Relaxed structures from a DFT study of these cases:
- the reaction AlCl3(py)* + pyridine(g) → AlCl3(py)2* (py = pyridine) at a top Al atom (originally bonded to 3 O) on bare amorphous Al2O3
- the reaction AlCl3(py)2* + 3 H* (on O) → Al vacancy holding 3 H + AlCl3(py)2(g) (py = pyridine) at a top Al atom (originally bonded to 3 O) on bare amorphous Al2O3
- the reaction Al* + 3 HCl(g) + 2 pyridine(g) → Al vacancy holding 3 H + AlCl3(py)2(g) (py = pyridine) at a top Al atom (originally bonded to 3 O) on bare amorphous Al2O3
- a top Al atom (originally bonded to 3 O) carrying 3 Cl and 1 py (the surface has 3 H on its O atoms; py = pyridine) on bare amorphous Al2O3
- a top Al atom (originally bonded to 3 O) carrying 3 Cl and 2 py (the surface has 3 H on its O atoms; py = pyridine) on bare amorphous Al2O3

They can include metastable forms and reference structures, such as a clean host or a free molecule. Learned potentials proposed many of the starting structures, and made any amorphous part.

A slab (Al36C10Cl3H19N2O57), relaxed in r2SCAN+rVV10 with the first 52 atoms held:
127
Lattice="10.3634 0 0 -0.0736 10.699 0 0 0 30" pbc="T T F"
H 0.559 4.656 6
H 9.607 0.713 6.199
H 5.632 10.403 6.731
O 0.467 5.129 6.829
O 9.748 10.666 6.761
H 9.216 6.821 7.071
O 5.081 10.394 7.52
H 5.85 3.325 7.611
H 1.074 0.032 7.696
O 8.667 6.339 7.703
O 9.895 2.857 7.856
O 7.309 9.059 7.923
O 7.394 1.112 8.008
O 5.21 2.731 8.013
O 2.407 3.369 8.13
Al 9.449 4.684 8.081
Al 1.776 5.05 8.104
O 2.843 6.349 8.106
Al 8.641 10.293 8.097
O 1.708 0.529 8.281
Al 1.059 2.227 8.485
Al 5.694 1.061 8.626
O 7.882 4.029 8.639
O 9.609 8.793 8.656
Al 8.473 2.212 8.85
Al 5.698 9.097 8.78
Al 8.071 7.672 8.858
O 3.776 9.044 9.201
Al 3.864 3.176 9.336
O 0.419 4.942 9.326
O 9.387 0.712 9.424
Al 3.141 7.388 9.432
O 4.031 1.361 9.509
O 6.329 7.542 9.528
Al 2.936 10.63 9.5
O 5.972 10.427 9.972
Al 6.879 4.149 10.114
O 0.801 2.328 10.245
O 5.134 4.168 10.174
Al 10.305 8.272 10.16
O 1.593 7.613 10.329
O 9.011 7.104 10.36
O 7.605 2.534 10.503
O 2.728 4.054 10.619
Al 0.226 0.58 10.739
O 4.096 6.629 10.674
Al 0.954 4.024 10.781
O 1.936 10.629 10.955
O 7.274 5.504 11.122
Al 5.875 6.843 11.183
O 9.971 9.604 11.252
Al 4.009 4.947 11.604
Al 5.881 10.139 11.722
Al 8.921 6.025 11.788
O 10.124 4.622 11.91
Al 8.097 1.86 12.053
Al 1.73 7.179 12.058
O 9.79 1.359 12.165
O 6.265 8.402 12.18
O 2.391 5.649 12.452
O 5.303 5.824 12.546
O -0.003 7.336 12.499
O 7.153 0.45 12.621
O 4.331 10.436 12.641
Al 2.436 10.261 12.68
Al 9.944 9.013 12.92
O 2.566 8.396 13.012
O 3.907 3.94 13.27
O 2.236 1.352 13.423
O 7.706 2.886 13.459
O 0.797 10.12 13.519
O 8.629 5.628 13.611
Al 0.41 1.192 13.676
Al 10.129 4.641 13.711
Al 6.871 8.354 13.871
O 8.464 9.105 13.859
Al 3.341 2.5 14.066
Al 2.583 5.091 14.139
O 0.028 2.957 14.226
Al 5.229 5.744 14.237
Al 7.814 0.077 14.419
Al 4.701 10.55 14.421
O 4.811 1.667 14.57
Al 6.274 2.725 14.594
O 0.951 5.504 14.6
O 6.506 6.891 14.717
O 6.252 9.798 14.731
O 9.406 0.79 14.782
O 3.667 6.4 14.793
Al 2.838 8.054 14.759
Al 8.812 2.472 14.979
O 6.166 4.448 15.054
Al 7.716 5.561 15.123
O 3.534 9.569 15.206
O 2.686 3.605 15.311
H 1.07 6.723 15.322
O 7.274 1.606 15.512
O 1.416 7.606 15.796
H 1.929 3.601 15.909
O 8.682 4.103 15.859
H 9.411 4.398 16.44
Cl 8.637 6.957 16.66
H 2.2 10.031 16.727
H 3.516 6.452 17.095
C 1.274 10.42 17.134
H 2.04 1.74 17.186
C 1.199 1.081 17.36
N 0.31 9.532 17.424
Al 0.826 7.505 17.556
Cl 1.032 5.196 17.657
C -0.009 1.56 17.848
C 3.729 7.199 17.847
C 9.489 10.003 17.85
H 5.845 6.876 17.865
C 9.322 0.652 18.051
H 10.229 2.615 18.071
H 8.736 9.258 18.064
C 5.019 7.432 18.29
N 2.669 7.875 18.321
H 8.346 0.975 18.385
C 5.226 8.386 19.274
C 2.87 8.785 19.288
Cl 10.215 7.533 19.563
H 6.225 8.582 19.645
H 1.981 9.271 19.671
C 4.129 9.069 19.784
H 4.238 9.81 20.564

A slab (Al36C10Cl3H19N2O57), relaxed in r2SCAN+rVV10 with the first 52 atoms held:
127
Lattice="10.3634 0 0 -0.0736 10.699 0 0 0 30" pbc="T T F"
H 0.559 4.656 6
H 9.607 0.713 6.199
H 5.632 10.403 6.731
O 0.467 5.129 6.829
O 9.748 10.666 6.761
H 9.216 6.821 7.071
O 5.081 10.394 7.52
H 5.85 3.325 7.611
H 1.074 0.032 7.696
O 8.667 6.339 7.703
O 9.895 2.857 7.856
O 7.309 9.059 7.923
O 7.394 1.112 8.008
O 5.21 2.731 8.013
O 2.407 3.369 8.13
Al 9.449 4.684 8.081
Al 1.776 5.05 8.104
O 2.843 6.349 8.106
Al 8.641 10.293 8.097
O 1.708 0.529 8.281
Al 1.059 2.227 8.485
Al 5.694 1.061 8.626
O 7.882 4.029 8.639
O 9.609 8.793 8.656
Al 8.473 2.212 8.85
Al 5.698 9.097 8.78
Al 8.071 7.672 8.858
O 3.776 9.044 9.201
Al 3.864 3.176 9.336
O 0.419 4.942 9.326
O 9.387 0.712 9.424
Al 3.141 7.388 9.432
O 4.031 1.361 9.509
O 6.329 7.542 9.528
Al 2.936 10.63 9.5
O 5.972 10.427 9.972
Al 6.879 4.149 10.114
O 0.801 2.328 10.245
O 5.134 4.168 10.174
Al 10.305 8.272 10.16
O 1.593 7.613 10.329
O 9.011 7.104 10.36
O 7.605 2.534 10.503
O 2.728 4.054 10.619
Al 0.226 0.58 10.739
O 4.096 6.629 10.674
Al 0.954 4.024 10.781
O 1.936 10.629 10.955
O 7.274 5.504 11.122
Al 5.875 6.843 11.183
O 9.971 9.604 11.252
Al 4.009 4.947 11.604
Al 5.881 10.139 11.722
Al 8.921 6.025 11.788
O 10.124 4.622 11.91
Al 8.097 1.86 12.053
Al 1.73 7.179 12.059
O 9.79 1.359 12.165
O 6.265 8.401 12.18
O 2.391 5.649 12.452
O 5.303 5.824 12.546
O -0.003 7.336 12.498
O 7.153 0.45 12.621
O 4.331 10.436 12.642
Al 2.436 10.261 12.68
Al 9.944 9.013 12.92
O 2.566 8.395 13.013
O 3.908 3.94 13.27
O 2.236 1.351 13.423
O 7.706 2.886 13.459
O 0.797 10.12 13.519
O 8.629 5.628 13.611
Al 0.41 1.192 13.676
Al 10.129 4.642 13.711
Al 6.871 8.354 13.871
O 8.464 9.104 13.859
Al 3.341 2.5 14.066
Al 2.583 5.091 14.138
O 0.029 2.958 14.226
Al 5.229 5.744 14.237
Al 7.814 0.077 14.419
Al 4.702 10.55 14.422
O 4.811 1.667 14.57
Al 6.274 2.725 14.595
O 0.951 5.504 14.6
O 6.506 6.891 14.717
O 6.252 9.798 14.732
O 9.406 0.79 14.781
O 3.667 6.4 14.793
Al 2.838 8.053 14.759
Al 8.812 2.472 14.979
O 6.166 4.448 15.055
Al 7.716 5.561 15.123
O 3.535 9.568 15.207
O 2.686 3.604 15.311
H 1.07 6.723 15.322
O 7.274 1.606 15.512
O 1.417 7.606 15.796
H 1.928 3.601 15.908
O 8.683 4.103 15.86
H 9.411 4.398 16.44
Cl 8.636 6.957 16.66
H 2.198 10.029 16.723
H 3.514 6.448 17.095
C 1.272 10.419 17.132
H 2.036 1.74 17.176
C 1.195 1.08 17.354
N 0.309 9.53 17.425
Al 0.827 7.505 17.556
Cl 1.029 5.194 17.656
C -0.011 1.558 17.844
C 3.728 7.195 17.847
H 5.843 6.867 17.866
C 9.489 10.001 17.853
C 9.322 0.65 18.051
H 10.226 2.614 18.065
H 8.737 9.255 18.07
C 5.018 7.425 18.29
N 2.67 7.874 18.321
H 8.345 0.973 18.386
C 5.227 8.379 19.275
C 2.872 8.783 19.288
Cl 10.216 7.531 19.564
H 6.227 8.573 19.646
H 1.984 9.271 19.669
C 4.131 9.064 19.785
H 4.241 9.805 20.565

A slab (Al36C10Cl3H19N2O57), relaxed in r2SCAN+rVV10 with the first 52 atoms held:
127
Lattice="10.3634 0 0 -0.0736 10.699 0 0 0 30" pbc="T T F"
H 0.559 4.656 6
H 9.607 0.713 6.199
H 5.632 10.403 6.731
O 0.467 5.129 6.829
O 9.748 10.666 6.761
H 9.216 6.821 7.071
O 5.081 10.394 7.52
H 5.85 3.325 7.611
H 1.074 0.032 7.696
O 8.667 6.339 7.703
O 9.895 2.857 7.856
O 7.309 9.059 7.923
O 7.394 1.112 8.008
O 5.21 2.731 8.013
O 2.407 3.369 8.13
Al 9.449 4.684 8.081
Al 1.776 5.05 8.104
O 2.843 6.349 8.106
Al 8.641 10.293 8.097
O 1.708 0.529 8.281
Al 1.059 2.227 8.485
Al 5.694 1.061 8.626
O 7.882 4.029 8.639
O 9.609 8.793 8.656
Al 8.473 2.212 8.85
Al 5.698 9.097 8.78
Al 8.071 7.672 8.858
O 3.776 9.044 9.201
Al 3.864 3.176 9.336
O 0.419 4.942 9.326
O 9.387 0.712 9.424
Al 3.141 7.388 9.432
O 4.031 1.361 9.509
O 6.329 7.542 9.528
Al 2.936 10.63 9.5
O 5.972 10.427 9.972
Al 6.879 4.149 10.114
O 0.801 2.328 10.245
O 5.134 4.168 10.174
Al 10.305 8.272 10.16
O 1.593 7.613 10.329
O 9.011 7.104 10.36
O 7.605 2.534 10.503
O 2.728 4.054 10.619
Al 0.226 0.58 10.739
O 4.096 6.629 10.674
Al 0.954 4.024 10.781
O 1.936 10.629 10.955
O 7.274 5.504 11.122
Al 5.875 6.843 11.183
O 9.971 9.604 11.252
Al 4.009 4.947 11.604
Al 5.887 10.144 11.72
Al 8.919 6.033 11.787
O 10.111 4.616 11.91
Al 8.106 1.861 12.051
Al 1.737 7.187 12.057
O 9.797 1.359 12.165
O 6.27 8.404 12.175
O 2.36 5.64 12.46
O 5.3 5.821 12.544
O 0.001 7.331 12.503
O 7.162 0.455 12.621
O 4.341 10.445 12.631
Al 2.449 10.254 12.683
Al 9.952 9.011 12.923
O 2.574 8.395 13.008
O 3.895 3.934 13.252
O 2.248 1.347 13.426
O 7.733 2.894 13.461
O 0.805 10.119 13.512
O 8.619 5.646 13.611
Al 0.425 1.184 13.673
Al 10.066 4.605 13.701
Al 6.872 8.364 13.866
O 8.47 9.105 13.857
Al 3.349 2.497 14.067
Al 2.611 5.084 14.13
O 0.051 2.952 14.218
Al 5.231 5.765 14.238
Al 7.825 0.076 14.42
Al 4.709 10.559 14.413
O 4.828 1.679 14.563
Al 6.293 2.733 14.594
O 0.923 5.479 14.603
O 6.502 6.906 14.708
O 6.259 9.808 14.727
O 9.421 0.784 14.781
O 3.662 6.397 14.781
Al 2.795 8.069 14.783
Al 8.832 2.459 14.987
O 6.169 4.457 15.047
Al 7.706 5.576 15.133
H 0.927 6.388 15.108
O 3.53 9.59 15.179
O 2.689 3.622 15.296
O 7.289 1.611 15.511
O 8.715 4.108 15.819
O 1.427 7.618 15.782
H 2.012 3.657 15.988
H 9.413 4.397 16.441
Cl 8.578 6.899 16.704
H 2.242 10.084 16.754
H 3.6 6.432 17.071
H 2.028 1.794 17.231
C 1.309 10.457 17.162
C 1.201 1.114 17.393
N 0.363 9.548 17.441
Al 0.93 7.513 17.487
Cl 1.074 5.133 17.602
C 3.812 7.161 17.842
C 10.342 1.563 17.871
H 5.923 6.802 17.9
C 9.531 9.989 17.864
C 9.33 0.632 18.066
H 10.194 2.615 18.095
H 8.795 9.225 18.074
C 5.096 7.365 18.314
N 2.755 7.845 18.307
H 8.344 0.931 18.396
C 5.3 8.305 19.313
C 2.95 8.739 19.289
Cl 10.298 7.472 19.492
H 6.295 8.48 19.704
H 2.061 9.231 19.663
C 4.205 9 19.81
H 4.31 9.732 20.599

A slab (Al36C10Cl3H19N2O57), relaxed in r2SCAN+rVV10 with the first 52 atoms held:
127
Lattice="10.3634 0 0 -0.0736 10.699 0 0 0 30" pbc="T T F"
H 0.559 4.656 6
H 9.607 0.713 6.199
H 5.632 10.403 6.731
O 0.467 5.129 6.829
O 9.748 10.666 6.761
H 9.216 6.821 7.071
O 5.081 10.394 7.52
H 5.85 3.325 7.611
H 1.074 0.032 7.696
O 8.667 6.339 7.703
O 9.895 2.857 7.856
O 7.309 9.059 7.923
O 7.394 1.112 8.008
O 5.21 2.731 8.013
O 2.407 3.369 8.13
Al 9.449 4.684 8.081
Al 1.776 5.05 8.104
O 2.843 6.349 8.106
Al 8.641 10.293 8.097
O 1.708 0.529 8.281
Al 1.059 2.227 8.485
Al 5.694 1.061 8.626
O 7.882 4.029 8.639
O 9.609 8.793 8.656
Al 8.473 2.212 8.85
Al 5.698 9.097 8.78
Al 8.071 7.672 8.858
O 3.776 9.044 9.201
Al 3.864 3.176 9.336
O 0.419 4.942 9.326
O 9.387 0.712 9.424
Al 3.141 7.388 9.432
O 4.031 1.361 9.509
O 6.329 7.542 9.528
Al 2.936 10.63 9.5
O 5.972 10.427 9.972
Al 6.879 4.149 10.114
O 0.801 2.328 10.245
O 5.134 4.168 10.174
Al 10.305 8.272 10.16
O 1.593 7.613 10.329
O 9.011 7.104 10.36
O 7.605 2.534 10.503
O 2.728 4.054 10.619
Al 0.226 0.58 10.739
O 4.096 6.629 10.674
Al 0.954 4.024 10.781
O 1.936 10.629 10.955
O 7.274 5.504 11.122
Al 5.875 6.843 11.183
O 9.971 9.604 11.252
Al 4.009 4.947 11.604
Al 5.903 10.155 11.703
Al 8.929 6.043 11.805
Al 8.112 1.868 12.048
O 10.15 4.646 11.965
Al 1.813 7.174 12.055
O 6.289 8.408 12.149
O 9.809 1.401 12.157
O 0.06 7.328 12.515
O 7.226 0.412 12.577
O 2.452 5.622 12.637
O 5.216 5.927 12.615
O 4.366 10.527 12.57
O 4.481 3.462 12.711
Al 2.471 10.354 12.667
O 2.629 8.469 12.913
Al 10.009 9.025 12.92
O 2.221 1.446 13.33
O 7.577 2.914 13.355
O 0.828 10.172 13.516
Al 0.408 1.26 13.678
O 8.564 5.66 13.66
Al 3.408 2.595 13.842
Al 5.903 3.17 13.767
Al 9.98 4.585 13.768
Al 6.908 8.402 13.823
O 8.521 9.087 13.865
Al 4.817 0.003 14.338
O 10.323 2.981 14.325
Al 5.135 6.071 14.307
Al 7.844 0.076 14.351
Al 2.425 5.351 14.397
O 4.911 1.776 14.515
O 6.245 9.834 14.643
O 9.4 0.795 14.745
Al 2.772 8.332 14.699
O 0.716 5.604 14.762
O 6.549 7.008 14.76
O 2.905 3.824 14.924
O 5.956 4.584 14.857
O 3.563 6.673 14.9
H 0.569 6.565 15.004
Al 7.535 5.448 15.128
O 3.463 9.848 15.08
Al 8.901 2.42 15.376
O 1.224 7.988 15.463
O 7.362 1.402 15.628
H 0.691 8.769 15.636
H 6.473 1.642 15.904
O 8.474 4.109 15.929
H 1.213 3.926 16.887
H 5.629 4.218 16.995
H 3.692 2.712 17.166
C 1.228 4.851 17.445
H 3.346 5.049 17.356
Cl 7.41 6.209 17.384
Cl 9.841 2.186 17.508
C 5.699 3.311 17.573
C 4.61 2.459 17.68
C 2.426 5.493 17.709
Al 8.635 4.228 17.806
N 0.044 5.333 17.853
N 6.894 3.045 18.119
C 4.748 1.287 18.408
C 2.417 6.692 18.4
H 3.923 0.59 18.491
C 0.043 6.5 18.523
H 3.343 7.213 18.614
C 1.195 7.208 18.805
C 7.005 1.93 18.863
H 9.443 6.854 18.859
C 5.965 1.034 19.026
H 7.965 1.765 19.328
H 1.123 8.142 19.345
H 6.122 0.146 19.623
Cl 8.709 4.349 20.026

A slab (Al36C10Cl3H19N2O57), relaxed in r2SCAN+rVV10 with the first 52 atoms held:
127
Lattice="10.3634 0 0 -0.0736 10.699 0 0 0 30" pbc="T T F"
H 0.559 4.656 6
H 9.607 0.713 6.199
H 5.632 10.403 6.731
O 0.467 5.129 6.829
O 9.748 10.666 6.761
H 9.216 6.821 7.071
O 5.081 10.394 7.52
H 5.85 3.325 7.611
H 1.074 0.032 7.696
O 8.667 6.339 7.703
O 9.895 2.857 7.856
O 7.309 9.059 7.923
O 7.394 1.112 8.008
O 5.21 2.731 8.013
O 2.407 3.369 8.13
Al 9.449 4.684 8.081
Al 1.776 5.05 8.104
O 2.843 6.349 8.106
Al 8.641 10.293 8.097
O 1.708 0.529 8.281
Al 1.059 2.227 8.485
Al 5.694 1.061 8.626
O 7.882 4.029 8.639
O 9.609 8.793 8.656
Al 8.473 2.212 8.85
Al 5.698 9.097 8.78
Al 8.071 7.672 8.858
O 3.776 9.044 9.201
Al 3.864 3.176 9.336
O 0.419 4.942 9.326
O 9.387 0.712 9.424
Al 3.141 7.388 9.432
O 4.031 1.361 9.509
O 6.329 7.542 9.528
Al 2.936 10.63 9.5
O 5.972 10.427 9.972
Al 6.879 4.149 10.114
O 0.801 2.328 10.245
O 5.134 4.168 10.174
Al 10.305 8.272 10.16
O 1.593 7.613 10.329
O 9.011 7.104 10.36
O 7.605 2.534 10.503
O 2.728 4.054 10.619
Al 0.226 0.58 10.739
O 4.096 6.629 10.674
Al 0.954 4.024 10.781
O 1.936 10.629 10.955
O 7.274 5.504 11.122
Al 5.875 6.843 11.183
O 9.971 9.604 11.252
Al 4.009 4.947 11.604
Al 5.871 10.148 11.705
Al 8.917 6.051 11.798
O 10.164 4.697 11.941
Al 8.102 1.84 12.01
O 9.782 1.367 12.143
Al 1.806 7.17 12.061
O 6.291 8.416 12.154
O 0.057 7.343 12.516
O 7.176 0.435 12.583
O 2.459 5.621 12.636
O 5.214 5.94 12.621
O 4.348 10.498 12.593
Al 2.451 10.345 12.675
O 4.547 3.46 12.752
O 2.605 8.468 12.932
Al 9.997 9.03 12.919
O 2.194 1.439 13.279
O 7.622 2.916 13.347
O 0.796 10.181 13.55
O 8.576 5.698 13.641
Al 0.399 1.276 13.66
Al 3.384 2.594 13.787
Al 10.05 4.695 13.752
Al 6.896 8.399 13.836
Al 5.907 3.065 13.936
O 8.505 9.119 13.863
O 10.316 3.026 14.155
Al 7.809 0.082 14.335
Al 5.166 6.019 14.323
Al 2.449 5.345 14.408
Al 4.719 10.684 14.373
O 4.785 1.736 14.532
O 9.324 0.896 14.727
Al 2.794 8.293 14.715
O 6.244 9.84 14.675
O 0.763 5.658 14.765
O 6.55 7.008 14.772
Al 8.683 2.586 14.879
O 2.837 3.785 14.88
O 6.026 4.564 14.898
O 3.592 6.647 14.908
H 0.637 6.597 15.115
O 3.46 9.812 15.12
Al 7.581 5.491 15.152
O 7.17 1.642 15.394
O 1.248 7.998 15.504
H 0.691 8.78 15.555
O 8.62 4.119 15.799
H 6.801 1.724 16.29
H 2.551 1.265 16.442
H 1.166 3.304 16.577
C 1.587 1.229 16.931
C 0.814 2.375 17.004
Cl 7.712 6.289 17.323
H 1.629 9.843 17.443
C 1.112 0.052 17.492
N 9.965 2.393 17.602
Al 8.893 4.188 17.64
Cl 0.434 5.375 17.798
Cl 6.864 3.073 18.022
C 10.229 0.065 18.106
C 9.507 1.244 18.14
H 9.738 9.869 18.549
H 8.527 1.303 18.595
N 8.881 4.316 19.727
H 7.006 5.158 19.771
H 0.408 3.512 19.859
C 9.94 3.898 20.433
C 7.844 4.852 20.382
C 9.99 3.978 21.813
C 7.835 5.003 21.758
H 6.982 5.462 22.237
H 0.499 3.611 22.337
C 8.922 4.55 22.49
H 8.939 4.643 23.569
